Relaxed point defects in LuSc3S8Ag4 (R3m)

Each is one defect in a periodic cell, named by the atoms that it adds and removes. Nearby atoms may have rearranged, and its site needn't be the most stable one. Unless it was free, the lattice is the bulk crystal's, which may come from another functional.

Sc in place of one S atom (Ag16Lu4S31Sc13, charge +3), loosely relaxed in r2SCAN:
64
Lattice="-7.5582 -4.3637 6.883 0 8.7274 6.883 -7.5582 4.3637 -6.883" pbc="T T T"
Ag -7.767 5.119 -3.59
Sc -7.52 8.73 -3.219
Ag -9.774 3.058 -3.134
Ag -5.637 3.156 -3.087
S -9.38 7.738 -1.666
S -5.825 7.752 -1.676
S -5.664 1.139 -1.523
S -9.539 1.169 -1.456
S -1.964 1.21 -1.459
S -3.804 4.382 -1.469
S -13.293 1.212 -1.449
S -7.623 4.33 -1.357
S -11.425 4.386 -1.441
Sc -3.839 0.032 -0.025
Sc -11.389 0.077 0.049
Lu -7.607 0.083 0.037
Sc -7.626 6.611 -0.037
Lu -0.066 0.113 0.05
Sc -13.231 3.319 0.127
Sc -9.533 3.293 0.092
Sc -5.702 3.307 0.065
Sc -2.049 3.288 0.082
S -5.733 5.523 1.332
S -7.601 8.792 1.286
S -11.405 2.224 1.448
S -3.853 2.188 1.41
S -9.489 5.532 1.364
S -7.603 2.315 1.45
Ag -2.195 5.725 2.106
Ag -11.795 6.425 3.141
Ag -7.534 1.207 3.562
Ag -4.036 8.247 3.642
Ag -10.533 1.88 3.675
Ag -4.528 1.98 3.716
Ag -7.196 8.559 3.678
Ag -9.493 -1.074 3.834
Ag -5.472 -1.108 3.787
Ag -9.139 5.324 3.764
Ag -5.687 5.646 3.761
Ag -11.386 9.233 3.757
S -0.052 6.501 5.196
S -9.414 3.328 5.425
S -5.807 3.342 5.41
S -7.591 6.587 5.388
S -3.834 6.559 5.411
S -11.348 6.646 5.483
S -7.652 0.04 5.665
Lu -11.52 2.352 6.704
Lu -3.837 2.289 6.829
Sc -13.287 5.549 6.827
Sc -1.908 5.496 6.798
Sc -7.595 2.331 6.927
Sc -9.494 5.538 6.93
Sc -5.726 5.523 6.92
S -11.427 4.475 8.206
S -3.796 4.474 8.238
S -1.972 7.642 8.229
S -7.615 4.448 8.285
S -13.274 7.661 8.255
S -9.546 7.682 8.303
S -5.665 7.67 8.276
S -7.661 -1.91 8.489
S -5.877 1.104 8.476
Ag -7.82 4.367 10.703

Sc in place of one S atom (Ag16Lu4S31Sc13, charge +5), relaxed in r2SCAN:
64
Lattice="-7.5582 -4.3637 6.883 0 8.7274 6.883 -7.5582 4.3637 -6.883" pbc="T T T"
Ag -7.933 4.805 -3.819
Ag -9.967 2.833 -3.218
Ag -5.926 2.782 -3.212
Sc -7.515 8.601 -3.192
S -9.445 7.702 -1.658
S -2.096 1.12 -1.575
S -5.864 7.731 -1.642
S -5.76 1.098 -1.456
S -9.572 1.136 -1.448
S -13.293 1.263 -1.378
S -7.676 4.35 -1.408
S -3.839 4.381 -1.356
S -11.472 4.393 -1.349
Sc -2.081 3.064 -0.077
Lu -4.06 6.707 -0.148
Sc -3.923 -0.008 0.037
Sc -11.453 0.064 0.049
Sc -7.696 6.555 -0.023
Sc -5.791 9.9 0.001
Lu -7.686 0.047 0.098
Sc -9.557 3.281 0.058
Sc -5.793 3.297 0.066
S -5.8 5.508 1.348
S -7.687 8.768 1.286
S -11.451 2.214 1.443
S -3.893 2.185 1.391
S -9.526 5.477 1.434
S -7.671 2.296 1.48
S -0.248 2.531 1.698
Ag -11.519 5.765 3.14
Ag -7.765 1.036 3.514
Ag -10.127 -1.067 3.715
Ag -10.674 1.904 3.698
Ag -8.69 4.959 3.686
Ag -4.263 8.424 3.697
Ag -10.861 8.535 3.719
Ag -7.54 8.645 3.719
Ag -5.398 -0.775 3.767
Ag -3.829 2.028 3.809
Ag -5.656 5.638 3.752
S -0.138 6.431 5.138
S -5.693 3.356 5.303
S -11.452 6.599 5.45
S -7.652 6.578 5.376
S -3.886 6.584 5.401
S -9.475 3.245 5.477
S -7.729 0.024 5.685
Sc -7.426 2.346 6.679
Sc -5.744 5.526 6.823
Sc -1.987 5.475 6.792
Lu -3.87 2.265 6.935
Sc -9.57 5.517 6.853
Sc -5.785 -1.035 7.086
S -7.671 4.35 8.219
S -11.469 4.459 8.229
S -13.389 7.698 8.227
S -1.979 7.662 8.205
S -3.867 4.514 8.264
S -9.62 7.607 8.282
S -5.75 7.6 8.314
S -5.983 1.143 8.529
Ag -6.051 5.187 10
Ag -8.68 3.934 10.429
Lu -7.673 4.305 13.538

Sc in place of one S atom (Ag16Lu4S31Sc13, charge -1), loosely relaxed in r2SCAN:
64
Lattice="-7.5582 -4.3637 6.883 0 8.7274 6.883 -7.5582 4.3637 -6.883" pbc="T T T"
Ag -7.532 4.595 -3.79
Sc -7.643 8.745 -3.299
Ag -5.237 2.918 -3.134
Ag -9.979 3.182 -3.053
S -5.889 7.783 -1.595
S -5.756 1.117 -1.453
S -2.029 1.202 -1.47
S -3.876 4.353 -1.492
S -9.566 1.175 -1.417
S -13.297 1.252 -1.391
S -11.515 4.367 -1.388
S -7.727 4.42 -1.367
S -9.452 7.753 -1.413
S -7.656 10.887 -1.395
Lu -0.132 0.098 -0.058
Sc -3.862 0.078 0.001
Sc -5.812 3.332 -0.003
Sc -7.654 6.619 0.003
Sc -5.785 9.883 0.005
Sc -11.433 0.12 0.086
Lu -7.651 0.075 0.129
Sc -9.596 3.326 0.087
Sc -9.498 9.866 0.124
Sc -13.301 3.329 0.194
Sc -2.128 3.287 0.173
S -4.064 2.15 1.396
S -9.544 5.523 1.435
S -5.78 5.497 1.365
S -7.612 8.756 1.422
S -11.423 2.24 1.518
S -7.683 2.339 1.479
Ag -2.178 5.587 1.869
Ag -2.752 3.256 3.147
Ag -11.558 6.432 3.1
Ag -3.302 7.867 3.512
Ag -4.798 5.301 3.593
Ag -10.489 1.721 3.714
Ag -8.961 5.309 3.763
Ag -7.254 8.571 3.787
Ag -11.479 9.265 3.82
Ag -9.101 -1.082 3.853
Ag -5.95 -0.939 3.855
Ag -7.418 1.865 3.853
S -9.469 3.386 5.402
S -5.82 3.353 5.414
S -7.621 6.62 5.438
S -3.796 6.557 5.543
S -11.448 6.675 5.523
S -7.687 0.08 5.686
Lu -11.531 2.305 6.7
Lu -3.912 2.254 6.826
Sc -5.786 5.498 6.89
Sc -9.546 5.572 6.918
Sc -7.707 2.373 7.075
S -3.888 4.442 8.328
S -11.428 4.468 8.251
S -7.656 4.639 8.312
S -13.314 7.709 8.312
S -5.685 7.66 8.323
S -1.998 7.701 8.339
S -9.622 7.698 8.366
S -7.669 -2.024 8.531
S -5.851 1.117 8.521
Ag -7.987 2.872 10.002

Sc in place of one S atom (Ag16Lu4S31Sc13, charge +2, atomic moments summing to 0.7 μB), loosely relaxed in r2SCAN:
64
Lattice="-7.5582 -4.3637 6.883 0 8.7274 6.883 -7.5582 4.3637 -6.883" pbc="T T T"
Ag -7.503 4.708 -3.694
Sc -7.495 8.734 -3.269
Ag -5.258 2.915 -3.086
Ag -9.885 3.094 -3.039
S -9.455 7.71 -1.649
S -5.851 7.662 -1.595
S -7.674 10.808 -1.598
S -2.032 1.045 -1.457
S -5.753 1.031 -1.434
S -13.358 1.097 -1.401
S -9.608 1.062 -1.441
S -11.524 4.248 -1.391
S -3.846 4.289 -1.401
S -7.701 4.278 -1.339
Sc -7.698 6.55 -0.082
Sc -2.054 3.079 -0.038
Lu -4.073 6.549 -0.027
Sc -5.796 9.8 -0.047
Sc -11.457 -0.014 0.074
Lu -0.128 -0.034 0.071
Sc -9.614 3.212 0.089
Sc -5.785 3.214 0.082
Sc -3.904 -0.009 0.16
Sc -13.307 3.22 0.194
S -7.654 8.687 1.337
S -7.697 2.193 1.446
S -9.584 5.446 1.376
S -5.924 5.401 1.403
S -11.451 2.117 1.497
S -3.902 2.177 1.457
S -0.145 2.275 1.629
Ag -2.679 4.051 2.67
Ag -11.563 6.344 3.051
Ag -4.708 5.986 3.371
Ag -8.545 -0.507 3.524
Ag -8.983 5.145 3.73
Ag -7.361 8.42 3.746
Ag -5.552 -1.271 3.837
Ag -10.714 1.742 3.767
Ag -7.631 2.351 3.84
Ag -3.798 8.723 3.838
Ag -11.444 9.159 3.762
S -5.86 3.281 5.429
S -7.668 6.469 5.425
S -9.518 3.204 5.53
S -11.436 6.551 5.494
S -3.866 6.564 5.537
S -7.689 0.011 5.707
Lu -3.835 2.205 6.68
Sc -7.547 2.266 6.948
Sc -5.784 5.437 6.887
Sc -1.962 5.416 6.896
Sc -9.576 5.469 6.926
Lu -7.71 8.676 6.959
S -3.883 4.341 8.241
S -11.47 4.383 8.286
S -7.701 4.37 8.325
S -2.023 7.546 8.328
S -13.33 7.567 8.324
S -5.767 7.553 8.334
S -9.643 7.573 8.374
S -5.935 1.011 8.554
Ag -9.504 2.254 9.271
Ag -7.856 4.27 10.734

Sc in place of one S atom (Ag16Lu4S31Sc13, charge +4, atomic moments summing to 0.5 μB), loosely relaxed in r2SCAN:
64
Lattice="-7.5582 -4.3637 6.883 0 8.7274 6.883 -7.5582 4.3637 -6.883" pbc="T T T"
Ag -7.847 4.872 -3.768
Sc -7.513 8.671 -3.254
Ag -9.998 3.044 -3.153
Ag -5.614 3.146 -3.087
S -5.819 7.781 -1.67
S -1.959 1.134 -1.553
S -9.358 7.749 -1.642
S -7.599 10.821 -1.647
S -5.643 1.14 -1.503
S -9.508 1.176 -1.478
S -3.759 4.373 -1.46
S -13.235 1.235 -1.418
S -11.431 4.42 -1.427
S -7.574 4.38 -1.399
Sc -3.828 0.022 0.031
Sc -2.01 3.136 -0.041
Sc -9.499 3.307 0.04
Sc -7.592 6.582 -0.02
Sc -11.35 0.132 0.068
Lu -7.595 0.096 0.059
Sc -13.224 3.306 0.12
Sc -5.706 3.315 0.062
S -5.633 5.53 1.339
S -7.566 8.781 1.298
S -3.821 2.205 1.392
S -9.425 5.512 1.374
S -11.371 2.27 1.454
S -7.578 2.33 1.459
Ag -2.917 5.952 2.862
Ag -12.078 6.327 3.276
Ag -7.536 1.065 3.489
Ag -10.479 1.819 3.648
Ag -7.214 8.569 3.692
Ag -3.992 8.599 3.739
Ag -5.487 -1.167 3.808
Ag -9.636 -1.125 3.787
Ag -3.766 2.666 3.762
Ag -9.282 5.488 3.787
Ag -5.749 5.653 3.761
Ag -11.375 9.118 3.793
S -5.675 3.386 5.348
S -9.411 3.351 5.37
S -7.56 6.599 5.388
S -3.78 6.576 5.386
S -11.322 6.664 5.495
S -7.662 0.061 5.67
Lu -11.492 2.358 6.633
Sc -7.477 2.418 6.701
Lu -3.826 2.245 6.931
Sc -9.461 5.531 6.909
Sc -5.679 5.53 6.917
Sc -1.902 5.486 6.88
Sc -13.245 5.553 6.881
S -11.371 4.429 8.214
S -7.594 4.416 8.224
S -1.91 7.677 8.244
S -3.78 4.491 8.268
S -13.255 7.69 8.259
S -9.523 7.662 8.285
S -5.648 7.666 8.294
S -5.957 1.139 8.446
S -7.69 -1.889 8.515
Ag -8.412 3.704 10.396
Lu -7.569 4.365 13.647

Sc in place of one Ag atom (Ag15Lu4S32Sc13, charge +2), loosely relaxed in r2SCAN:
64
Lattice="-7.5582 -4.3637 6.883 0 8.7274 6.883 -7.5582 4.3637 -6.883" pbc="T T T"
Lu -7.554 4.407 -6.835
Ag -9.429 3.239 -3.065
Ag -5.693 3.277 -3.104
Ag -7.479 6.449 -3.095
S -9.438 7.755 -1.608
S -7.636 10.847 -1.602
S -13.216 1.109 -1.545
S -9.469 1.105 -1.525
S -5.638 1.107 -1.538
S -1.916 1.12 -1.528
S -3.768 4.349 -1.53
S -11.342 4.352 -1.543
S -7.553 4.381 -1.52
S -5.684 7.649 -1.522
Sc -11.34 0.015 0.01
Sc -3.787 0.075 0.016
Sc -9.452 3.278 0.007
Sc -5.663 3.281 -0.015
Lu -11.365 6.534 0.043
Sc -7.511 6.521 0.016
Lu -7.558 0.01 0.053
Sc -9.443 9.818 0.251
S -11.349 2.198 1.33
S -9.381 5.452 1.349
S -3.776 2.211 1.351
S -7.549 2.275 1.364
S -5.705 5.426 1.378
S -7.513 8.707 1.366
Ag -9.427 -1.069 3.777
Ag -5.694 -1.092 3.772
Ag -7.582 2.129 3.774
Ag -3.811 2.101 3.78
Ag -11.313 2.154 3.76
Ag -13.068 5.402 3.781
Ag -5.752 5.42 3.797
Ag -9.473 5.462 3.776
Ag -11.314 8.702 3.819
Ag -7.588 8.729 3.799
Ag -3.809 8.712 3.806
Sc -1.886 5.468 3.962
S -9.422 3.284 5.35
S -3.702 6.495 5.289
S -7.574 0.013 5.375
S -5.705 3.283 5.358
S -11.345 6.538 5.369
S -7.554 6.519 5.352
Sc -9.455 -1.096 6.856
Sc -5.671 -1.081 6.868
Lu -11.325 2.191 6.902
Sc -7.553 2.2 6.856
Sc -13.179 5.438 6.903
Sc -5.731 5.433 6.9
Sc -9.445 5.46 6.871
S -7.577 4.356 8.237
S -13.183 7.589 8.238
S -9.517 7.598 8.248
S -5.581 7.592 8.229
S -7.568 -2.082 8.26
S -5.751 1.064 8.257
S -11.324 4.431 8.269
S -3.826 4.422 8.283
S -1.959 7.655 8.281
S -9.392 1.064 8.37
Ag -7.539 4.407 10.669

Sc in place of one Ag atom (Ag15Lu4S32Sc13, charge +1, atomic moments summing to 0.7 μB), loosely relaxed in r2SCAN:
64
Lattice="-7.5582 -4.3637 6.883 0 8.7274 6.883 -7.5582 4.3637 -6.883" pbc="T T T"
Lu -7.563 4.392 -6.828
Ag -9.435 3.245 -3.074
Ag -5.693 3.277 -3.101
Ag -7.493 6.445 -3.096
S -9.435 7.693 -1.604
S -7.574 10.873 -1.585
S -13.216 1.11 -1.533
S -9.472 1.107 -1.53
S -5.635 1.113 -1.53
S -1.913 1.118 -1.525
S -3.77 4.346 -1.531
S -11.341 4.352 -1.531
S -7.555 4.379 -1.513
S -5.682 7.65 -1.528
Sc -11.338 0.015 0.006
Lu -7.557 0.012 0.043
Sc -3.778 0.049 0.022
Sc -9.452 3.281 0.002
Sc -5.665 3.282 -0.016
Sc -7.522 6.549 0.021
Lu -11.36 6.557 0.047
Lu -3.767 6.553 0.027
Sc -5.652 9.804 0.018
Sc -9.442 9.821 0.095
S -11.344 2.199 1.333
S -3.779 2.208 1.346
S -7.552 2.273 1.365
S -9.384 5.446 1.353
S -5.71 5.424 1.374
S -7.535 8.718 1.37
Ag -9.424 -1.085 3.782
Ag -5.689 -1.096 3.781
Ag -11.304 2.146 3.763
Ag -7.588 2.126 3.777
Ag -3.816 2.091 3.775
Ag -13.048 5.417 3.778
Ag -5.77 5.427 3.79
Ag -9.476 5.463 3.779
Ag -11.334 8.682 3.814
Ag -7.576 8.714 3.798
Ag -3.82 8.702 3.801
Sc -1.886 5.479 3.991
S -3.765 6.522 5.308
S -7.568 0.008 5.371
S -9.421 3.292 5.356
S -5.708 3.284 5.356
S -11.339 6.544 5.383
S -7.561 6.52 5.362
Sc -9.451 -1.086 6.871
Sc -5.669 -1.081 6.869
Sc -7.559 2.193 6.87
Sc -5.693 5.441 6.898
Sc -9.444 5.466 6.883
S -7.568 4.36 8.23
S -13.174 7.599 8.242
S -5.597 7.603 8.241
S -7.562 -2.087 8.259
S -5.744 1.061 8.257
S -11.329 4.434 8.267
S -3.803 4.432 8.284
S -9.51 7.607 8.252
S -1.955 7.635 8.275
S -9.391 1.065 8.361
Ag -7.524 4.4 10.662
